Relaxed structures from a DFT study of MoO2 adsorbed on Mo/Si-terminated tetragonal MoSi2(110)

They can include metastable forms and reference structures, such as a clean host or a free molecule. Learned potentials proposed many of the starting structures, and made any amorphous part.

A slab (Mo29O2Si56), relaxed in rev-vdW-DF2 with the first 42 atoms held:
87
Lattice="12.0174 0 0 -6.0044 10.4182 0 0 0 22.5" pbc="T T F"
Si 10.746 0.245 6
Mo 8.155 0.744 6
Si 5.564 1.243 6
Si 3.021 1.733 6
Mo 0.43 2.232 6
Si 9.857 2.732 6
Si 7.314 3.222 6
Mo 4.723 3.721 6
Si 2.132 4.22 6
Si -0.411 4.71 6
Mo -3.002 5.209 6
Si 6.424 5.708 6
Si 3.881 6.198 6
Mo 1.29 6.697 6
Si -1.301 7.197 6
Si -3.844 7.686 6
Mo 5.583 8.186 6
Si 2.992 8.685 6
Si 0.449 9.175 6
Mo -2.142 9.674 6
Si -4.733 10.173 6
Mo 0 0 8.274
Si 9.426 0.499 8.274
Si 6.884 0.989 8.274
Mo 4.293 1.488 8.274
Si 1.702 1.988 8.274
Si -0.841 2.477 8.274
Mo 8.585 2.977 8.274
Si 5.994 3.476 8.274
Si 3.451 3.966 8.274
Mo 0.86 4.465 8.274
Si -1.731 4.964 8.274
Si 7.744 5.454 8.274
Mo 5.153 5.953 8.274
Si 2.562 6.452 8.274
Si 0.019 6.942 8.274
Mo -2.572 7.441 8.274
Si 6.854 7.941 8.274
Si 4.312 8.431 8.274
Mo 1.721 8.93 8.274
Si -0.871 9.429 8.274
Si -3.413 9.919 8.274
Si 10.764 0.241 10.531
Si 5.548 1.248 10.532
Mo 0.431 2.232 10.51
Mo 4.72 3.724 10.514
Mo 9.011 5.194 10.53
Mo 1.291 6.712 10.53
Mo 5.584 8.183 10.512
Mo -2.141 9.676 10.509
Si -4.712 10.166 10.548
Mo 8.154 0.745 10.579
Si 3.007 1.74 10.558
Si 9.86 2.736 10.583
Si 7.318 3.23 10.597
Si 2.129 4.223 10.564
Si -0.419 4.712 10.565
Si 6.427 5.709 10.57
Si 3.873 6.199 10.567
Si -1.297 7.194 10.566
Si -3.845 7.685 10.563
Si 2.994 8.679 10.582
Si 0.452 9.167 10.597
Mo 4.282 1.498 12.688
Mo 0.846 4.461 12.703
Mo 5.138 5.958 12.707
Mo -2.573 7.442 12.701
Mo -5.98 10.409 12.668
Si 9.572 0.466 12.772
Si 6.742 1.024 12.777
Si 1.692 1.985 12.844
Si -0.759 2.465 12.814
Si 5.915 3.525 12.814
Si 3.438 3.966 12.83
Si -1.769 4.994 12.838
Si 7.767 5.466 12.844
Si 2.516 6.436 12.839
Si 0.041 6.918 12.846
Si 6.858 7.938 12.838
Si 4.394 8.41 12.816
Si -0.959 9.419 12.812
Si -3.401 9.927 12.841
Mo 8.571 2.979 12.921
Mo 1.706 8.935 12.92
Mo 8.188 0.737 14.665
O 8.247 2.6 14.889
O 1.514 9.415 14.886

A slab (Mo29O2Si56), relaxed in rev-vdW-DF2 with the first 42 atoms held:
87
Lattice="12.0174 0 0 -6.0044 10.4182 0 0 0 22.5" pbc="T T F"
Si 10.746 0.245 6
Mo 8.155 0.744 6
Si 5.564 1.243 6
Si 3.021 1.733 6
Mo 0.43 2.232 6
Si 9.857 2.732 6
Si 7.314 3.222 6
Mo 4.723 3.721 6
Si 2.132 4.22 6
Si -0.411 4.71 6
Mo -3.002 5.209 6
Si 6.424 5.708 6
Si 3.881 6.198 6
Mo 1.29 6.697 6
Si -1.301 7.197 6
Si -3.844 7.686 6
Mo 5.583 8.186 6
Si 2.992 8.685 6
Si 0.449 9.175 6
Mo -2.142 9.674 6
Si -4.733 10.173 6
Mo 0 0 8.274
Si 9.426 0.499 8.274
Si 6.884 0.989 8.274
Mo 4.293 1.488 8.274
Si 1.702 1.988 8.274
Si -0.841 2.477 8.274
Mo 8.585 2.977 8.274
Si 5.994 3.476 8.274
Si 3.451 3.966 8.274
Mo 0.86 4.465 8.274
Si -1.731 4.964 8.274
Si 7.744 5.454 8.274
Mo 5.153 5.953 8.274
Si 2.562 6.452 8.274
Si 0.019 6.942 8.274
Mo -2.572 7.441 8.274
Si 6.854 7.941 8.274
Si 4.312 8.431 8.274
Mo 1.721 8.93 8.274
Si -0.871 9.429 8.274
Si -3.413 9.919 8.274
Mo 0.43 2.232 10.518
Mo 9.016 5.195 10.531
Si 6.429 5.728 10.55
Si 3.875 6.208 10.546
Mo 1.288 6.682 10.495
Mo 5.585 8.201 10.494
Si 2.999 8.674 10.546
Si 0.444 9.155 10.55
Mo -2.143 9.688 10.531
Si 10.744 0.252 10.562
Mo 8.157 0.76 10.551
Si 5.555 1.246 10.614
Si 3.018 1.733 10.589
Si 9.86 2.732 10.589
Si 7.323 3.22 10.614
Mo 4.72 3.705 10.551
Si 2.134 4.213 10.563
Si -0.415 4.707 10.567
Si -1.3 7.187 10.551
Si -3.845 7.696 10.551
Si -4.729 10.176 10.566
Mo 12.01 0.009 12.708
Mo 0.867 4.455 12.709
Mo 5.145 6.018 12.684
Mo -2.572 7.442 12.691
Mo 1.729 8.865 12.683
Si 9.444 0.417 12.833
Si 6.904 0.785 12.799
Si 1.678 1.977 12.825
Si -0.818 2.488 12.824
Si 5.974 3.678 12.801
Si 3.433 4.047 12.834
Si -1.753 4.981 12.845
Si 7.76 5.543 12.813
Si 2.542 6.442 12.804
Si 0.038 6.904 12.807
Si 6.835 7.979 12.806
Si 4.331 8.441 12.804
Si -0.887 9.341 12.813
Si -3.392 9.903 12.845
Mo 4.31 1.451 12.904
Mo 8.568 3.014 12.905
Mo 6.439 2.23 14.605
O 4.688 1.623 14.9
O 8.188 2.85 14.9

A slab (Mo29O2Si56), relaxed in rev-vdW-DF2 with the first 42 atoms held:
87
Lattice="12.0174 0 0 -6.0044 10.4182 0 0 0 22.5" pbc="T T F"
Si 10.746 0.245 6
Mo 8.155 0.744 6
Si 5.564 1.243 6
Si 3.021 1.733 6
Mo 0.43 2.232 6
Si 9.857 2.732 6
Si 7.314 3.222 6
Mo 4.723 3.721 6
Si 2.132 4.22 6
Si -0.411 4.71 6
Mo -3.002 5.209 6
Si 6.424 5.708 6
Si 3.881 6.198 6
Mo 1.29 6.697 6
Si -1.301 7.197 6
Si -3.844 7.686 6
Mo 5.583 8.186 6
Si 2.992 8.685 6
Si 0.449 9.175 6
Mo -2.142 9.674 6
Si -4.733 10.173 6
Mo 0 0 8.274
Si 9.426 0.499 8.274
Si 6.884 0.989 8.274
Mo 4.293 1.488 8.274
Si 1.702 1.988 8.274
Si -0.841 2.477 8.274
Mo 8.585 2.977 8.274
Si 5.994 3.476 8.274
Si 3.451 3.966 8.274
Mo 0.86 4.465 8.274
Si -1.731 4.964 8.274
Si 7.744 5.454 8.274
Mo 5.153 5.953 8.274
Si 2.562 6.452 8.274
Si 0.019 6.942 8.274
Mo -2.572 7.441 8.274
Si 6.854 7.941 8.274
Si 4.312 8.431 8.274
Mo 1.721 8.93 8.274
Si -0.871 9.429 8.274
Si -3.413 9.919 8.274
Mo 0.435 2.239 10.51
Mo 4.725 3.707 10.497
Mo -3.004 5.226 10.506
Si 3.877 6.162 10.542
Mo 1.28 6.712 10.535
Mo 5.586 8.195 10.537
Mo -2.138 9.675 10.512
Si 10.739 0.256 10.604
Mo 8.157 0.727 10.561
Si 5.575 1.237 10.565
Si 3.021 1.73 10.563
Si 9.86 2.748 10.557
Si 7.313 3.231 10.551
Si 2.132 4.208 10.554
Si -0.419 4.718 10.557
Si 6.436 5.711 10.562
Si -1.311 7.196 10.578
Si -3.855 7.701 10.586
Si 2.961 8.708 10.554
Si 0.439 9.175 10.592
Si -4.734 10.178 10.56
Si 4.206 8.135 12.607
Mo 4.307 1.467 12.705
Mo 8.579 3.026 12.691
Mo 0.852 4.452 12.696
Mo 5.158 5.87 12.703
Mo -2.609 7.465 12.736
Mo 0.012 0.036 12.76
Si 6.907 1.036 12.843
Si 1.698 1.991 12.819
Si -0.808 2.504 12.814
Si 5.986 3.437 12.795
Si 3.479 3.914 12.809
Si -1.758 4.992 12.821
Si 7.756 5.47 12.825
Si 2.51 6.317 12.811
Si -0.886 9.411 12.815
Si -3.392 9.93 12.781
Si 0.031 6.936 12.863
Mo 1.774 8.885 12.886
Si 9.479 0.709 12.959
Si 6.829 7.886 13.128
O 6.146 9.025 14.351
Mo 4.117 9.44 14.542
O 2.45 8.741 14.851

A slab (Mo29O2Si56), relaxed in rev-vdW-DF2 with the first 42 atoms held:
87
Lattice="12.0174 0 0 -6.0044 10.4182 0 0 0 22.5" pbc="T T F"
Si 10.746 0.245 6
Mo 8.155 0.744 6
Si 5.564 1.243 6
Si 3.021 1.733 6
Mo 0.43 2.232 6
Si 9.857 2.732 6
Si 7.314 3.222 6
Mo 4.723 3.721 6
Si 2.132 4.22 6
Si -0.411 4.71 6
Mo -3.002 5.209 6
Si 6.424 5.708 6
Si 3.881 6.198 6
Mo 1.29 6.697 6
Si -1.301 7.197 6
Si -3.844 7.686 6
Mo 5.583 8.186 6
Si 2.992 8.685 6
Si 0.449 9.175 6
Mo -2.142 9.674 6
Si -4.733 10.173 6
Mo 0 0 8.274
Si 9.426 0.499 8.274
Si 6.884 0.989 8.274
Mo 4.293 1.488 8.274
Si 1.702 1.988 8.274
Si -0.841 2.477 8.274
Mo 8.585 2.977 8.274
Si 5.994 3.476 8.274
Si 3.451 3.966 8.274
Mo 0.86 4.465 8.274
Si -1.731 4.964 8.274
Si 7.744 5.454 8.274
Mo 5.153 5.953 8.274
Si 2.562 6.452 8.274
Si 0.019 6.942 8.274
Mo -2.572 7.441 8.274
Si 6.854 7.941 8.274
Si 4.312 8.431 8.274
Mo 1.721 8.93 8.274
Si -0.871 9.429 8.274
Si -3.413 9.919 8.274
Mo 8.159 0.759 10.53
Mo 0.433 2.229 10.514
Mo 4.722 3.721 10.511
Si -0.396 4.705 10.532
Si 6.406 5.712 10.531
Si 3.861 6.205 10.549
Mo 1.29 6.696 10.51
Mo 5.582 8.188 10.512
Mo -2.143 9.66 10.53
Si 10.743 0.244 10.57
Si 5.572 1.241 10.565
Si 3.024 1.731 10.564
Si 9.853 2.723 10.596
Si 7.311 3.217 10.584
Si 2.146 4.214 10.558
Mo -3.001 5.208 10.579
Si -1.304 7.204 10.597
Si -3.846 7.693 10.583
Si 2.993 8.686 10.564
Si 0.445 9.177 10.565
Si -4.725 10.172 10.567
Mo 4.306 1.491 12.703
Mo 0.872 4.455 12.688
Mo 5.128 5.963 12.669
Mo 1.721 8.93 12.701
Mo -5.991 10.413 12.708
Si 9.402 0.486 12.843
Si 6.922 0.96 12.838
Si 1.715 1.987 12.831
Si -0.762 2.43 12.814
Si 5.912 3.487 12.814
Si 3.461 3.968 12.844
Si -1.59 4.93 12.778
Si 7.598 5.488 12.771
Si 2.55 6.445 12.841
Si 0.107 6.953 12.812
Si 6.773 7.962 12.817
Si 4.308 8.433 12.838
Si -0.893 9.454 12.845
Si -3.368 9.935 12.839
Mo 8.599 2.975 12.921
Mo -2.558 7.436 12.919
Mo 8.983 5.218 14.665
O 8.911 3.354 14.89
O -2.379 6.963 14.886
